Relaxed structures from a DFT study of Hf on Al's site at the antiphase boundary on (112) in RuAl (Pm-3m)

They can include metastable forms and reference structures, such as a clean host or a free molecule. Learned potentials proposed many of the starting structures, and made any amorphous part.

A guest at one site (Al79HfRu80), relaxed in r2SCAN:
160
Lattice="8.4377 0 0 0 10.334 0 0 -1.3438 24.4593" pbc="T T T"
Al 2.109 1.096 0.57
Al 6.329 1.096 0.57
Ru 2.11 3.681 0.572
Ru 6.327 3.681 0.572
Al 2.109 6.263 0.57
Al 6.329 6.263 0.57
Ru 2.109 8.846 0.573
Ru 6.328 8.846 0.573
Ru 0 1.949 1.785
Ru 4.219 1.948 1.785
Al 0 4.534 1.778
Al 4.219 4.532 1.784
Ru 0 7.116 1.785
Ru 4.219 7.114 1.787
Al 0 9.699 1.784
Al 4.219 9.699 1.782
Ru 2.11 0.217 2.997
Ru 6.328 0.217 2.997
Al 2.11 2.801 2.997
Al 6.328 2.801 2.997
Ru 2.11 5.384 2.999
Ru 6.328 5.384 2.999
Al 2.11 7.968 3
Al 6.328 7.968 3
Al 0 1.076 4.21
Al 4.219 1.074 4.211
Ru 0 3.66 4.203
Ru 4.219 3.656 4.213
Al 0 6.242 4.214
Al 4.219 6.239 4.216
Ru 0 8.822 4.211
Ru 4.219 8.822 4.211
Ru 2.112 1.937 5.422
Ru 6.325 1.937 5.422
Al 2.109 4.516 5.433
Al 6.328 4.516 5.433
Ru 2.11 7.099 5.427
Ru 6.328 7.099 5.427
Al 2.109 9.685 5.425
Al 6.329 9.685 5.425
Ru 0 0.211 6.63
Ru 4.219 0.205 6.63
Al 0 2.797 6.625
Ru 0 5.376 6.64
Ru 4.219 5.371 6.641
Al 0 7.946 6.649
Al 4.219 7.946 6.648
Al 4.219 2.782 6.66
Al 2.12 1.045 7.849
Al 6.317 1.045 7.849
Ru 2.108 8.798 7.844
Ru 6.33 8.798 7.844
Ru 2.108 3.638 7.861
Ru 6.33 3.638 7.861
Al 2.108 6.203 7.873
Al 6.33 6.203 7.873
Al 0 4.497 9.04
Al 4.219 4.484 9.046
Al 0 9.641 9.004
Al 4.219 9.632 9.009
Ru 0 1.905 9.059
Ru 4.219 1.894 9.118
Ru 0 7.063 9.112
Ru 4.219 7.058 9.1
Al 2.113 2.703 10.235
Al 6.325 2.703 10.235
Al 2.122 7.848 10.212
Al 6.315 7.848 10.212
Ru 2.149 0.079 10.36
Ru 6.289 0.079 10.36
Ru 2.116 5.273 10.435
Ru 6.322 5.273 10.435
Hf 0 0.966 11.488
Al 4.219 1.013 11.456
Al 0 6.152 11.454
Al 4.219 6.191 11.45
Ru 0 8.697 11.519
Ru 4.219 8.77 11.546
Ru 0 3.631 11.557
Ru 4.219 3.619 11.571
Ru 2.104 9.343 12.822
Ru 6.334 9.343 12.822
Ru 2.115 4.146 12.858
Ru 6.323 4.146 12.858
Al 2.107 6.754 12.93
Al 6.331 6.754 12.93
Al 2.166 1.599 13.032
Al 6.272 1.599 13.032
Ru 0 2.48 14.001
Ru 4.219 2.495 14.014
Ru 0 7.642 13.962
Ru 4.219 7.648 13.965
Al 0 -0.129 14.2
Al 4.219 -0.113 14.168
Al 0 5.053 14.163
Al 4.219 5.067 14.167
Ru 2.114 0.684 15.318
Ru 6.324 0.684 15.318
Ru 2.108 5.857 15.273
Ru 6.33 5.857 15.273
Al 2.107 8.434 15.338
Al 6.33 8.434 15.338
Al 2.106 3.271 15.373
Al 6.331 3.271 15.373
Al 0 1.542 16.533
Al 4.219 1.538 16.536
Ru 0 4.122 16.547
Ru 4.219 4.116 16.54
Al 0 6.709 16.511
Al 4.219 6.706 16.513
Ru 0 9.275 16.546
Ru 4.219 9.27 16.533
Al 2.113 -0.202 17.746
Al 6.325 -0.202 17.746
Al 2.112 4.973 17.733
Al 6.325 4.973 17.733
Ru 2.108 7.544 17.746
Ru 6.329 7.544 17.746
Ru 2.109 2.381 17.761
Ru 6.329 2.381 17.761
Ru 0 0.648 18.965
Ru 4.219 0.649 18.967
Al 0 3.233 18.964
Al 4.219 3.236 18.962
Ru 0 5.818 18.959
Ru 4.219 5.82 18.961
Al 0 8.398 18.964
Al 4.219 8.4 18.957
Ru 2.11 -1.074 20.179
Ru 6.328 -1.074 20.179
Al 2.109 1.51 20.178
Al 6.329 1.51 20.178
Ru 2.11 4.098 20.176
Ru 6.328 4.098 20.176
Al 2.109 6.679 20.172
Al 6.329 6.679 20.172
Al 0 -0.218 21.391
Al 4.219 -0.218 21.391
Ru 0 2.367 21.391
Ru 4.219 2.367 21.389
Al 0 4.95 21.387
Al 4.219 4.95 21.389
Ru 0 7.532 21.39
Ru 4.219 7.533 21.389
Ru 2.11 0.635 22.603
Ru 6.328 0.635 22.603
Al 2.11 3.219 22.605
Al 6.328 3.219 22.605
Ru 2.109 5.803 22.601
Ru 6.328 5.803 22.601
Al 2.109 8.385 22.607
Al 6.328 8.385 22.607
Ru 0 -1.097 23.816
Ru 4.219 -1.097 23.816
Al 0 1.487 23.818
Al 4.219 1.487 23.817
Ru 0 4.072 23.814
Ru 4.219 4.071 23.816
Al 0 6.654 23.818
Al 4.219 6.654 23.818

A guest at one site (Al79HfRu80), relaxed in r2SCAN:
160
Lattice="8.4377 0 0 0 10.334 0 0 -1.3438 24.4593" pbc="T T T"
Al 2.109 1.098 0.57
Al 6.328 1.097 0.569
Ru 2.109 3.682 0.571
Ru 6.328 3.681 0.57
Al 2.109 6.267 0.564
Al 6.328 6.265 0.57
Ru 2.109 8.849 0.572
Ru 6.328 8.847 0.573
Ru 0 1.955 1.784
Ru 4.219 1.955 1.784
Al 4.22 4.539 1.78
Al 8.436 4.539 1.78
Ru 0 7.122 1.786
Ru 4.219 7.122 1.786
Al 0 9.706 1.784
Al 4.219 9.706 1.784
Ru 2.109 0.228 3
Ru 6.328 0.227 2.999
Al 2.109 2.813 2.999
Al 6.328 2.813 2.999
Ru 2.109 5.401 2.99
Ru 6.328 5.397 3.001
Al 2.109 7.981 3.002
Al 6.328 7.978 3.005
Al 0.001 1.091 4.214
Al 4.217 1.091 4.214
Ru 4.22 3.675 4.208
Ru 8.436 3.675 4.208
Al 0 6.256 4.22
Al 4.219 6.256 4.22
Ru 0 8.837 4.216
Ru 4.219 8.837 4.216
Ru 2.109 1.959 5.428
Ru 6.328 1.953 5.423
Al 6.328 4.538 5.439
Al 2.109 4.553 5.403
Ru 2.109 7.124 5.434
Ru 6.328 7.12 5.437
Al 2.109 9.702 5.43
Al 6.328 9.702 5.431
Ru 0.002 0.226 6.637
Ru 4.216 0.226 6.637
Al 4.231 2.809 6.638
Al 8.426 2.809 6.638
Ru 0.002 5.399 6.652
Ru 4.216 5.399 6.652
Al 0.002 7.972 6.664
Al 4.217 7.972 6.664
Al 6.328 1.049 7.844
Al 2.109 1.057 7.844
Ru 2.109 3.682 7.816
Ru 6.328 3.663 7.868
Al 6.328 6.238 7.891
Al 2.109 6.254 7.885
Ru 2.109 8.834 7.868
Ru 6.328 8.827 7.86
Al 4.227 9.676 9.041
Al 8.429 9.676 9.041
Ru 4.266 1.91 9.079
Ru 8.39 1.91 9.079
Al 4.23 4.533 9.053
Al 8.427 4.533 9.053
Ru 4.222 7.104 9.125
Ru 8.434 7.104 9.125
Al 2.109 7.891 10.245
Al 6.328 7.9 10.245
Hf 2.109 2.726 10.253
Al 6.328 2.736 10.253
Ru 2.109 0.094 10.425
Ru 6.328 0.145 10.437
Ru 6.328 5.313 10.466
Ru 2.109 5.371 10.464
Al 4.231 1.048 11.46
Al 8.426 1.048 11.46
Al 4.225 6.241 11.466
Al 8.432 6.241 11.466
Ru 4.249 3.664 11.575
Ru 8.408 3.664 11.575
Ru 4.222 8.824 11.556
Ru 8.435 8.824 11.556
Ru 2.109 9.257 12.836
Ru 6.328 9.27 12.844
Ru 2.109 4.104 12.887
Ru 6.328 4.113 12.883
Al 2.109 1.515 12.97
Al 6.328 1.534 12.954
Al 2.109 6.68 12.951
Al 6.328 6.697 12.953
Ru 4.223 2.447 13.966
Ru 8.434 2.447 13.966
Ru 0.001 7.615 13.954
Ru 4.218 7.615 13.954
Al 0.001 -0.139 14.153
Al 4.218 -0.139 14.153
Al 0.003 5.036 14.164
Al 4.216 5.036 14.164
Ru 2.109 0.644 15.281
Ru 6.328 0.643 15.279
Ru 2.109 5.825 15.295
Ru 6.328 5.815 15.284
Al 2.109 8.394 15.345
Al 6.328 8.392 15.345
Al 2.109 3.223 15.36
Al 6.328 3.222 15.36
Al -0.001 1.511 16.51
Al 4.22 1.511 16.51
Ru 0 4.085 16.533
Ru 4.219 4.085 16.533
Al 4.221 6.682 16.51
Al 8.435 6.682 16.51
Ru 0.001 9.25 16.528
Ru 4.218 9.25 16.528
Al 2.109 -0.228 17.731
Al 6.328 -0.228 17.729
Ru 2.109 2.347 17.748
Ru 6.328 2.348 17.748
Al 2.109 4.938 17.734
Al 6.328 4.94 17.732
Ru 2.109 7.519 17.746
Ru 6.328 7.519 17.746
Ru -0.001 0.628 18.954
Ru 4.22 0.628 18.954
Al 0.001 3.212 18.954
Al 4.218 3.212 18.954
Ru 0 5.797 18.953
Ru 4.219 5.797 18.953
Al 0 8.38 18.952
Al 4.218 8.38 18.952
Ru 2.109 -1.09 20.171
Ru 6.328 -1.09 20.171
Al 2.109 1.492 20.172
Al 6.328 1.492 20.171
Ru 2.109 4.077 20.172
Ru 6.328 4.078 20.17
Al 2.109 6.66 20.169
Al 6.328 6.659 20.17
Al 0 -0.23 21.384
Al 4.218 -0.23 21.384
Ru 0 2.354 21.384
Ru 4.219 2.354 21.384
Al 0 4.937 21.383
Al 4.219 4.937 21.383
Ru 0 7.521 21.383
Ru 4.219 7.521 21.383
Ru 2.109 0.626 22.599
Ru 6.328 0.626 22.598
Al 2.109 3.21 22.602
Al 6.328 3.21 22.601
Ru 2.109 5.795 22.597
Ru 6.328 5.794 22.598
Al 2.109 8.377 22.602
Al 6.328 8.376 22.603
Ru 0 -1.1 23.813
Ru 4.219 -1.1 23.813
Al 0 1.484 23.814
Al 4.219 1.484 23.814
Ru -0.001 4.068 23.812
Ru 4.22 4.068 23.812
Al 0 6.651 23.815
Al 4.219 6.651 23.815

A guest at one site (Al79HfRu80), relaxed in r2SCAN:
160
Lattice="8.4377 0 0 0 10.334 0 0 -1.3438 24.4593" pbc="T T T"
Al 2.109 1.099 0.568
Al 6.328 1.099 0.568
Ru 2.109 3.682 0.568
Ru 6.328 3.682 0.568
Al 2.11 6.267 0.564
Al 6.327 6.267 0.564
Ru 2.11 8.85 0.569
Ru 6.328 8.85 0.569
Ru 0 1.962 1.782
Ru 4.219 1.961 1.784
Al 0 4.546 1.78
Al 4.219 4.545 1.778
Ru 0 7.134 1.772
Ru 4.219 7.129 1.785
Al 0 9.715 1.78
Al 4.219 9.711 1.784
Ru 2.11 0.238 3
Ru 6.328 0.238 3
Al 2.108 2.822 3
Al 6.33 2.822 3
Ru 2.112 5.408 2.993
Ru 6.326 5.408 2.993
Al 2.11 7.989 3.001
Al 6.328 7.989 3.001
Al 0 1.104 4.211
Al 4.219 1.104 4.216
Ru 0 3.691 4.211
Ru 4.219 3.685 4.205
Al 0 6.287 4.18
Al 4.219 6.272 4.219
Ru 0 8.858 4.211
Ru 4.219 8.854 4.217
Ru 2.103 1.967 5.431
Ru 6.335 1.967 5.431
Al 2.12 4.557 5.416
Al 6.318 4.557 5.416
Ru 2.109 7.141 5.435
Ru 6.329 7.141 5.435
Al 2.108 9.721 5.44
Al 6.33 9.721 5.44
Ru 0 0.261 6.646
Ru 4.219 0.25 6.647
Al 0 2.83 6.642
Al 4.219 2.807 6.623
Ru 0 5.453 6.585
Ru 4.219 5.42 6.65
Al 0 8.022 6.656
Al 4.219 8.001 6.667
Ru 2.162 3.669 7.835
Ru 6.276 3.669 7.835
Al 2.121 1.083 7.889
Al 6.316 1.083 7.889
Al 2.127 6.28 7.883
Al 6.311 6.28 7.883
Ru 2.112 8.861 7.872
Ru 6.326 8.861 7.872
Hf 0 4.554 9.045
Ru 0 1.908 9.111
Ru 4.219 1.98 9.126
Al 4.219 4.572 9.069
Ru 4.219 7.143 9.137
Ru 0 7.201 9.133
Al 0 9.728 9.053
Al 4.219 9.734 9.058
Al 2.109 2.752 10.26
Al 6.329 2.752 10.26
Al 2.122 7.936 10.262
Al 6.316 7.936 10.262
Ru 2.109 0.176 10.464
Ru 6.328 0.176 10.464
Ru 2.149 5.364 10.496
Ru 6.289 5.364 10.496
Al 0 1.094 11.463
Al 4.219 1.116 11.457
Al 0 6.284 11.476
Al 4.219 6.312 11.489
Ru 0 3.668 11.626
Ru 4.219 3.702 11.572
Ru 0 8.865 11.562
Ru 4.219 8.878 11.565
Ru 2.107 9.232 12.848
Ru 6.331 9.232 12.848
Ru 2.119 4.053 12.869
Ru 6.319 4.053 12.869
Al 2.105 1.48 12.952
Al 6.333 1.48 12.952
Al 2.107 6.65 12.958
Al 6.33 6.65 12.958
Ru 4.219 2.411 13.943
Ru 0 7.578 13.942
Ru 4.219 7.584 13.946
Ru 0 2.402 13.979
Al 4.219 -0.167 14.146
Al 0 -0.171 14.151
Al 0 4.998 14.159
Al 4.219 5.002 14.158
Ru 2.111 0.609 15.278
Ru 6.327 0.609 15.278
Ru 2.111 5.778 15.279
Ru 6.327 5.778 15.279
Al 2.109 8.357 15.342
Al 6.329 8.357 15.342
Al 2.114 3.187 15.353
Al 6.323 3.187 15.353
Al 0 1.479 16.51
Al 4.219 1.484 16.502
Ru 0 4.053 16.529
Ru 4.219 4.057 16.53
Al 0 6.65 16.502
Al 4.219 6.653 16.504
Ru 0 9.22 16.526
Ru 4.219 9.222 16.524
Al 2.109 -0.254 17.726
Al 6.328 -0.254 17.726
Ru 2.11 2.323 17.744
Ru 6.327 2.323 17.744
Al 2.109 4.914 17.728
Al 6.329 4.914 17.728
Ru 2.109 7.492 17.74
Ru 6.329 7.492 17.74
Ru 4.219 0.609 18.949
Ru 0 5.776 18.949
Ru 4.219 5.776 18.949
Al 0 8.358 18.949
Al 4.219 8.359 18.947
Ru 0 0.608 18.951
Al 0 3.191 18.95
Al 4.219 3.191 18.951
Ru 2.11 -1.106 20.166
Ru 6.328 -1.106 20.166
Al 2.11 1.475 20.168
Al 6.328 1.475 20.168
Ru 2.109 4.061 20.167
Ru 6.329 4.061 20.167
Al 2.109 6.643 20.166
Al 6.329 6.643 20.166
Al 0 -0.242 21.38
Al 4.219 -0.242 21.38
Ru 0 2.341 21.381
Ru 4.219 2.341 21.381
Al 0 4.926 21.38
Al 4.219 4.925 21.379
Ru 0 7.51 21.378
Ru 4.219 7.509 21.379
Ru 2.11 0.618 22.596
Ru 6.328 0.618 22.596
Al 2.11 3.202 22.599
Al 6.328 3.202 22.599
Ru 2.111 5.786 22.594
Ru 6.327 5.786 22.594
Al 2.109 8.369 22.598
Al 6.328 8.369 22.598
Ru 0 -1.103 23.809
Ru 4.219 -1.103 23.811
Al 0 1.481 23.812
Al 4.219 1.481 23.812
Ru 0 4.065 23.809
Ru 4.219 4.065 23.809
Al 0 6.65 23.805
Al 4.219 6.648 23.812

A guest at one site (Al79HfRu80), relaxed in r2SCAN:
160
Lattice="8.4377 0 0 0 10.334 0 0 -1.3438 24.4593" pbc="T T T"
Ru 2.165 3.656 0.535
Ru 6.273 3.656 0.535
Al 2.121 1.081 0.564
Al 6.317 1.081 0.564
Al 2.117 6.268 0.566
Al 6.321 6.268 0.566
Ru 2.112 8.846 0.572
Ru 6.326 8.846 0.572
Ru 0 1.896 1.79
Ru 4.219 1.962 1.792
Hf 0 4.546 1.792
Al 4.219 4.548 1.789
Ru 4.219 7.134 1.794
Ru 0 7.197 1.794
Al 0 9.714 1.79
Al 4.219 9.715 1.79
Ru 2.111 0.246 3.016
Ru 6.326 0.246 3.016
Al 2.116 2.823 3.019
Al 6.321 2.823 3.019
Al 2.121 8.01 3.021
Al 6.317 8.01 3.021
Ru 2.166 5.436 3.052
Ru 6.272 5.436 3.052
Al 0 1.093 4.244
Al 4.219 1.112 4.233
Ru 4.219 3.692 4.236
Al 0 6.277 4.24
Ru 0 8.853 4.235
Ru 4.219 8.869 4.239
Ru 0 3.665 4.308
Al 4.219 6.305 4.27
Ru 2.11 1.974 5.458
Ru 6.328 1.974 5.458
Al 2.121 4.561 5.475
Al 6.317 4.561 5.475
Ru 2.102 7.149 5.462
Ru 6.336 7.149 5.462
Al 2.106 9.73 5.455
Al 6.332 9.73 5.455
Ru 0 0.257 6.673
Ru 4.219 0.261 6.665
Al 0 2.824 6.717
Al 4.219 2.841 6.681
Ru 0 5.427 6.669
Ru 4.219 5.431 6.678
Al 0 8.008 6.687
Al 4.219 8.007 6.681
Al 2.111 1.102 7.909
Al 6.327 1.102 7.909
Ru 2.111 3.696 7.891
Ru 6.327 3.696 7.891
Al 2.107 6.269 7.909
Al 6.331 6.269 7.909
Ru 2.11 8.865 7.885
Ru 6.328 8.865 7.885
Ru 0 1.97 9.144
Ru 4.219 1.973 9.134
Al 0 4.564 9.067
Al 4.219 4.563 9.069
Ru 0 7.142 9.136
Ru 4.219 7.142 9.133
Al 0 9.729 9.069
Al 4.219 9.731 9.065
Al 2.11 2.751 10.264
Al 6.327 2.751 10.264
Al 2.111 7.92 10.26
Al 6.327 7.92 10.26
Ru 2.11 0.172 10.466
Ru 6.327 0.172 10.466
Ru 2.11 5.34 10.465
Ru 6.328 5.34 10.465
Al 0 1.099 11.464
Al 4.219 1.105 11.458
Al 0 6.269 11.458
Al 4.219 6.273 11.457
Ru 0 3.69 11.558
Ru 4.219 3.694 11.558
Ru 0 8.858 11.557
Ru 4.219 8.861 11.558
Ru 2.109 4.059 12.84
Ru 6.328 4.059 12.84
Ru 2.109 9.226 12.84
Ru 6.329 9.226 12.84
Al 2.11 1.481 12.942
Al 6.327 1.481 12.942
Al 2.109 6.648 12.939
Al 6.329 6.648 12.939
Ru 0 2.411 13.935
Ru 4.219 2.412 13.934
Ru 0 7.58 13.933
Ru 4.219 7.579 13.933
Al 0 -0.169 14.138
Al 4.219 -0.168 14.138
Al 0 4.999 14.137
Al 4.219 4.999 14.136
Ru 2.11 0.61 15.264
Ru 6.328 0.61 15.264
Al 2.109 3.189 15.331
Al 6.329 3.189 15.331
Ru 2.11 5.778 15.262
Ru 6.327 5.778 15.262
Al 2.109 8.355 15.33
Al 6.329 8.355 15.33
Al 0 1.483 16.488
Al 4.219 1.483 16.488
Ru 0 4.055 16.512
Ru 4.219 4.055 16.509
Al 0 6.653 16.481
Al 4.219 6.65 16.487
Ru 0 9.222 16.511
Ru 4.219 9.221 16.512
Al 2.11 -0.253 17.713
Al 6.328 -0.253 17.713
Ru 2.109 2.323 17.726
Ru 6.329 2.323 17.726
Al 2.111 4.914 17.709
Al 6.327 4.914 17.709
Ru 2.11 7.491 17.727
Ru 6.327 7.491 17.727
Ru 0 0.607 18.933
Ru 4.219 0.607 18.936
Al 0 3.191 18.936
Al 4.219 3.19 18.932
Ru 0 5.78 18.923
Ru 4.219 5.775 18.935
Al 0 8.36 18.933
Al 4.219 8.356 18.938
Ru 2.112 4.062 20.148
Ru 6.326 4.062 20.148
Al 2.106 1.474 20.154
Al 6.331 1.474 20.154
Al 2.11 6.641 20.155
Al 6.327 6.641 20.155
Ru 2.11 9.225 20.154
Ru 6.328 9.225 20.154
Al 0 4.938 21.333
Al 0 -0.244 21.364
Al 4.219 -0.244 21.37
Ru 0 2.343 21.369
Ru 4.219 2.337 21.358
Al 4.219 4.923 21.371
Ru 0 7.512 21.364
Ru 4.219 7.508 21.372
Ru 2.102 0.613 22.583
Ru 6.335 0.613 22.583
Al 2.121 3.2 22.573
Al 6.317 3.2 22.573
Ru 2.109 5.786 22.587
Ru 6.329 5.786 22.587
Al 2.106 8.366 22.593
Al 6.332 8.366 22.593
Ru 0 4.09 23.736
Ru 0 -1.099 23.805
Ru 4.219 -1.114 23.802
Al 0 1.478 23.801
Al 4.219 1.453 23.772
Ru 4.219 4.062 23.805
Al 4.219 6.644 23.81
Al 0 6.664 23.8

A guest at one site (Al79HfRu80), relaxed in r2SCAN:
160
Lattice="8.4377 0 0 0 10.334 0 0 -1.3438 24.4593" pbc="T T T"
Hf 2.109 1.102 0.575
Al 6.328 1.101 0.574
Ru 6.328 3.687 0.578
Ru 2.109 3.751 0.578
Al 2.109 6.268 0.574
Al 6.328 6.268 0.574
Ru 2.109 8.786 0.574
Ru 6.328 8.849 0.575
Ru 4.275 1.992 1.834
Ru 8.382 1.992 1.834
Al 4.23 4.567 1.799
Al 8.426 4.567 1.799
Ru 4.221 7.136 1.798
Ru 8.435 7.136 1.798
Al 4.226 9.713 1.798
Al 8.43 9.713 1.798
Ru 6.328 0.244 3.02
Al 2.109 2.828 3.025
Ru 2.109 5.406 3.02
Ru 6.328 5.421 3.023
Al 2.109 7.977 3.028
Al 6.328 7.997 3.018
Ru 2.109 0.218 3.091
Al 6.328 2.854 3.055
Ru 0.008 3.696 4.241
Ru 4.211 3.696 4.241
Al 0.003 6.278 4.234
Al 4.216 6.278 4.234
Ru 0 8.856 4.238
Ru 4.219 8.856 4.238
Al 4.231 1.11 4.255
Al 8.425 1.11 4.255
Ru 2.109 1.974 5.457
Ru 6.328 1.981 5.469
Al 2.109 4.561 5.463
Al 6.328 4.563 5.456
Ru 2.109 7.138 5.463
Ru 6.328 7.143 5.456
Al 2.109 9.712 5.493
Al 6.328 9.73 5.456
Ru 4.22 0.259 6.674
Ru 8.436 0.259 6.674
Al 0.003 2.839 6.682
Al 4.216 2.839 6.682
Ru 0 5.43 6.668
Ru 4.219 5.43 6.668
Al -0.001 8.006 6.682
Al 4.219 8.006 6.682
Al 2.109 1.102 7.907
Al 6.328 1.101 7.909
Ru 2.109 3.698 7.885
Ru 6.328 3.698 7.883
Al 2.109 6.267 7.909
Al 6.328 6.27 7.906
Ru 2.109 8.86 7.895
Ru 6.328 8.864 7.883
Ru 0 1.974 9.133
Ru 4.219 1.974 9.133
Al 4.22 4.563 9.064
Al 8.437 4.563 9.064
Ru 0 7.14 9.133
Ru 4.219 7.14 9.133
Al 4.22 9.729 9.068
Al 8.437 9.729 9.068
Al 2.109 2.753 10.258
Al 6.328 2.754 10.258
Al 2.109 7.917 10.265
Al 6.328 7.92 10.258
Ru 2.109 0.173 10.461
Ru 6.328 0.173 10.463
Ru 2.109 5.339 10.463
Ru 6.328 5.34 10.462
Al 0.001 1.104 11.455
Al 4.218 1.104 11.455
Al 0 6.271 11.456
Al 4.219 6.271 11.456
Ru 0 3.693 11.555
Ru 4.219 3.693 11.555
Ru 0 8.859 11.556
Ru 4.219 8.859 11.556
Ru 2.109 4.058 12.837
Ru 6.328 4.058 12.837
Ru 2.109 9.225 12.838
Ru 6.328 9.224 12.838
Al 2.109 1.48 12.938
Al 6.328 1.479 12.936
Al 2.109 6.647 12.938
Al 6.328 6.646 12.939
Ru 4.22 2.411 13.93
Ru 8.437 2.411 13.93
Ru 0 7.577 13.931
Ru 4.219 7.577 13.931
Al 0 -0.169 14.134
Al 4.219 -0.169 14.134
Al 0 4.997 14.135
Al 4.219 4.997 14.135
Ru 2.109 0.609 15.261
Ru 6.328 0.61 15.259
Al 2.109 3.19 15.323
Al 6.328 3.188 15.328
Ru 2.109 5.777 15.26
Ru 6.328 5.777 15.262
Al 2.109 8.355 15.328
Al 6.328 8.354 15.329
Al -0.001 1.483 16.482
Al 4.219 1.483 16.482
Ru -0.001 4.054 16.509
Ru 4.22 4.054 16.509
Al -0.001 6.65 16.485
Al 4.219 6.65 16.485
Ru 0 9.22 16.509
Ru 4.219 9.22 16.509
Al 2.109 -0.255 17.711
Al 6.328 -0.255 17.708
Ru 2.109 2.327 17.713
Ru 6.328 2.323 17.725
Al 2.109 4.914 17.708
Al 6.328 4.911 17.712
Ru 2.109 7.488 17.723
Ru 6.328 7.489 17.726
Ru 4.221 0.609 18.927
Ru 8.436 0.609 18.927
Al -0.001 3.189 18.935
Al 4.219 3.189 18.935
Ru 0 5.773 18.933
Ru 4.219 5.773 18.933
Al 0.003 8.357 18.933
Al 4.216 8.357 18.933
Al 2.109 1.489 20.119
Ru 2.109 4.065 20.148
Al 2.109 6.641 20.149
Ru 6.328 9.223 20.143
Ru 2.109 -1.105 20.153
Al 6.328 1.472 20.156
Ru 6.328 4.06 20.156
Al 6.328 6.64 20.155
Al 4.23 -0.243 21.351
Al 8.426 -0.243 21.351
Ru 0 2.342 21.369
Ru 4.219 2.342 21.369
Al 0.003 4.922 21.372
Al 4.215 4.922 21.372
Ru 0.007 7.502 21.365
Ru 4.212 7.502 21.365
Ru 2.109 0.643 22.519
Ru 6.328 0.616 22.588
Al 2.109 3.218 22.584
Al 6.328 3.197 22.595
Ru 2.109 5.789 22.589
Ru 6.328 5.773 22.585
Al 6.328 8.34 22.557
Al 2.109 8.366 22.586
Ru 4.274 -1.13 23.774
Ru 8.382 -1.13 23.774
Al 4.226 1.483 23.809
Al 8.43 1.483 23.809
Ru 4.221 4.061 23.809
Ru 8.436 4.061 23.809
Al 4.23 6.63 23.807
Al 8.426 6.63 23.807
